Relaxed structures from a DFT study of the asymmetric 54.0° grain boundary (-2 -11 8)/(-4 -1 2) (Σ63) in fcc Ir

They can include metastable forms and reference structures, such as a clean host or a free molecule. Learned potentials proposed many of the starting structures, and made any amorphous part.

A form of the boundary (Ir224), relaxed in r2SCAN:
224
Lattice="7.1933 0 0.0067 0 14.1274 -0.0077 1.6272 0.7786 32.0848" pbc="T T T"
Ir 6.422 11.9 0.055
Ir 4.887 7.454 0.201
Ir 3.339 3.014 0.339
Ir 1.803 12.688 0.468
Ir 0.254 8.242 0.628
Ir 5.908 3.799 0.744
Ir 4.367 13.47 0.917
Ir 2.822 9.026 1.066
Ir 1.283 4.583 1.2
Ir 6.939 0.126 1.33
Ir 5.398 9.805 1.461
Ir 3.851 5.362 1.605
Ir 2.31 0.911 1.743
Ir 0.767 10.596 1.9
Ir 6.435 6.146 2.036
Ir 4.881 1.709 2.16
Ir 3.337 11.379 2.32
Ir 1.802 6.936 2.455
Ir 0.253 2.49 2.58
Ir 5.903 12.166 2.717
Ir 4.378 7.716 2.84
Ir 2.818 3.27 3.003
Ir 1.284 12.943 3.127
Ir 6.945 8.497 3.304
Ir 5.4 4.06 3.399
Ir 3.857 13.736 3.564
Ir 2.313 9.274 3.74
Ir 0.777 4.843 3.866
Ir 6.418 0.402 3.981
Ir 4.884 10.066 4.114
Ir 3.341 5.627 4.254
Ir 1.816 1.175 4.392
Ir 0.249 10.837 4.531
Ir 5.923 6.416 4.677
Ir 4.365 1.985 4.807
Ir 2.814 11.654 4.976
Ir 6.914 2.769 5.238
Ir 1.285 7.195 5.164
Ir 5.388 12.416 5.372
Ir 3.87 7.963 5.493
Ir 2.309 3.485 5.708
Ir 0.745 13.156 5.766
Ir 4.931 4.366 5.965
Ir 6.44 8.741 5.969
Ir 3.319 14.045 6.214
Ir 1.785 9.561 6.388
Ir 5.857 0.683 6.604
Ir 7.431 5.124 6.562
Ir 4.406 10.347 6.755
Ir 2.772 5.804 6.942
Ir 1.189 1.36 6.962
Ir 6.944 11.084 7.227
Ir 5.408 6.692 7.362
Ir 2.292 11.935 7.661
Ir 0.752 7.497 7.893
Ir 3.357 8.345 8.045
Ir 4.822 12.743 7.98
Ir 4.237 3.673 8.162
Ir 1.622 3.5 8.272
Ir 7.418 13.398 8.302
Ir 3.907 1.155 8.496
Ir 5.946 9.063 8.645
Ir 6.367 2.282 8.707
Ir 3.708 6.169 9.34
Ir 3.87 10.672 9.302
Ir 1.112 10.139 9.402
Ir 1.475 1.101 9.532
Ir 1.056 5.582 9.639
Ir 5.74 4.683 9.974
Ir 5.663 14.129 10.047
Ir 3.161 13.186 10.127
Ir 3.056 3.916 10.495
Ir 3.159 8.519 10.542
Ir 7.589 7.921 10.623
Ir 0.575 3.173 10.822
Ir 0.588 12.49 10.757
Ir 5.184 2.332 11.213
Ir 5.211 7.063 11.247
Ir 5.188 11.754 11.249
Ir 2.609 10.931 11.59
Ir 2.662 1.541 11.738
Ir 2.597 6.237 11.711
Ir 7.297 0.765 11.992
Ir 7.226 10.22 11.971
Ir 7.243 5.521 12.069
Ir 4.681 4.693 12.501
Ir 4.685 9.404 12.482
Ir 4.689 14.128 12.492
Ir 2.115 13.309 12.844
Ir 2.072 8.601 12.908
Ir 2.104 3.882 12.969
Ir 6.727 3.135 13.325
Ir 6.739 7.87 13.296
Ir 6.745 12.559 13.282
Ir 4.17 11.766 13.72
Ir 4.193 2.347 13.766
Ir 4.159 7.053 13.751
Ir 1.588 10.973 14.133
Ir 1.603 1.547 14.184
Ir 1.583 6.269 14.182
Ir 6.229 10.198 14.537
Ir 6.23 0.774 14.559
Ir 6.218 5.494 14.598
Ir 3.662 4.695 15.018
Ir 3.648 9.403 14.969
Ir 3.641 14.107 14.992
Ir 1.07 3.903 15.425
Ir 1.08 8.63 15.415
Ir 1.093 13.339 15.418
Ir 5.713 7.839 15.831
Ir 5.71 12.547 15.803
Ir 5.722 3.142 15.881
Ir 3.128 11.747 16.203
Ir 3.141 2.342 16.281
Ir 3.137 7.05 16.253
Ir 7.757 1.55 16.666
Ir 7.77 6.259 16.669
Ir 7.78 10.985 16.659
Ir 5.209 0.782 17.091
Ir 5.202 5.486 17.114
Ir 5.188 10.194 17.065
Ir 2.621 4.691 17.547
Ir 2.632 9.395 17.486
Ir 2.62 14.115 17.525
Ir 7.268 8.62 17.902
Ir 7.247 13.341 17.9
Ir 7.262 3.915 17.951
Ir 4.692 7.836 18.333
Ir 4.657 12.542 18.317
Ir 4.68 3.123 18.363
Ir 2.105 2.33 18.802
Ir 2.112 7.019 18.787
Ir 2.123 11.753 18.759
Ir 6.746 11.007 19.114
Ir 6.735 1.58 19.24
Ir 6.778 6.288 19.176
Ir 4.161 0.761 19.591
Ir 4.165 5.484 19.602
Ir 4.169 10.196 19.583
Ir 1.608 9.367 20.014
Ir 1.624 4.669 20.113
Ir 1.553 14.124 20.092
Ir 6.188 13.347 20.346
Ir 6.253 8.652 20.373
Ir 6.242 3.958 20.494
Ir 3.662 3.135 20.834
Ir 3.64 7.825 20.837
Ir 3.667 12.557 20.871
Ir 8.262 2.399 21.327
Ir 1.082 11.716 21.255
Ir 5.691 6.37 21.542
Ir 1.261 6.968 21.461
Ir 5.794 10.973 21.589
Ir 3.187 0.76 22.037
Ir 5.689 1.702 21.956
Ir 3.111 10.205 22.109
Ir 7.795 9.307 22.445
Ir 7.375 13.787 22.552
Ir 7.738 4.75 22.681
Ir 5.142 8.72 22.744
Ir 4.98 4.216 22.781
Ir 2.904 5.825 23.438
Ir 2.484 12.606 23.376
Ir 4.943 13.733 23.587
Ir 1.432 1.491 23.782
Ir 7.228 11.389 23.812
Ir 4.613 11.215 23.922
Ir 5.493 6.543 24.039
Ir 4.029 2.146 24.104
Ir 8.098 7.391 24.191
Ir 6.558 2.953 24.423
Ir 3.442 8.197 24.722
Ir 1.906 3.804 24.857
Ir 6.079 9.084 25.142
Ir 7.661 13.529 25.122
Ir 4.444 4.541 25.329
Ir 1.419 9.764 25.522
Ir 2.993 14.205 25.48
Ir 7.065 5.328 25.695
Ir 5.531 0.843 25.87
Ir 2.411 6.147 26.115
Ir 3.919 10.523 26.119
Ir 8.105 1.732 26.317
Ir 6.541 11.404 26.376
Ir 4.98 6.926 26.591
Ir 3.463 2.472 26.712
Ir 1.936 12.12 26.846
Ir 7.565 7.694 26.92
Ir 6.037 3.234 27.108
Ir 4.485 12.904 27.277
Ir 2.927 8.472 27.407
Ir 1.408 4.052 27.546
Ir 7.034 13.714 27.692
Ir 5.509 9.262 27.83
Ir 3.966 4.823 27.969
Ir 2.432 14.487 28.103
Ir 8.073 10.046 28.218
Ir 6.537 5.614 28.343
Ir 4.993 1.153 28.519
Ir 3.451 10.828 28.685
Ir 1.905 6.391 28.779
Ir 7.566 1.946 28.956
Ir 6.032 11.618 29.081
Ir 4.472 7.172 29.244
Ir 2.947 2.723 29.367
Ir 8.597 12.398 29.504
Ir 7.048 7.952 29.629
Ir 5.513 3.51 29.764
Ir 3.97 13.18 29.924
Ir 2.415 8.743 30.048
Ir 8.083 4.292 30.183
Ir 6.541 13.978 30.341
Ir 4.999 9.526 30.479
Ir 3.452 5.084 30.622
Ir 1.911 14.762 30.754
Ir 7.567 10.305 30.884
Ir 6.029 5.862 31.018
Ir 4.483 1.419 31.167
Ir 2.942 11.089 31.34
Ir 8.596 6.647 31.456
Ir 7.047 2.201 31.615
Ir 5.511 11.875 31.745
Ir 3.963 7.435 31.883
Ir 2.429 2.988 32.029
